Relaxed surfaces of BeC2Sc2 (I4/mmm)

Miller indices refer to the conventional cell with roughly a = 3.3 Å, c = 11.1 Å. A slab's termination, or an adsorbate's site, needn't be the most stable one. Unless it was free, the lattice is the bulk crystal's, which may come from another functional.

A (110) slab (6 Be, 12 C and 12 Sc atoms), relaxed in r2SCAN+rVV10:
30
Lattice="4.6932 0 0 -2.3466 5.7302 0 0 0 26.6331" pbc="T T F"
Be 0 0 7.33
C 0 1.662 7.466
Sc 2.347 1.859 7.519
Sc 0 3.871 7.519
C 2.347 4.068 7.466
Be 2.347 0 9.787
C 2.347 1.66 9.785
Sc 0 1.784 9.81
Sc 2.347 3.946 9.81
C 0 4.07 9.785
C 0 1.657 12.143
Sc 2.347 1.804 12.141
Sc 0 3.926 12.141
C 2.347 4.074 12.143
Be 0 0 12.151
Be 2.347 0 14.483
C 2.347 1.657 14.49
Sc 0 1.804 14.492
Sc 2.347 3.926 14.492
C 0 4.074 14.49
Be 0 0 16.846
C 0 1.66 16.848
Sc 2.347 1.784 16.823
Sc 0 3.946 16.823
C 2.347 4.07 16.848
Sc 0 1.859 19.115
Sc 2.347 3.871 19.115
C 2.347 1.662 19.167
C 0 4.068 19.167
Be 2.347 0 19.303
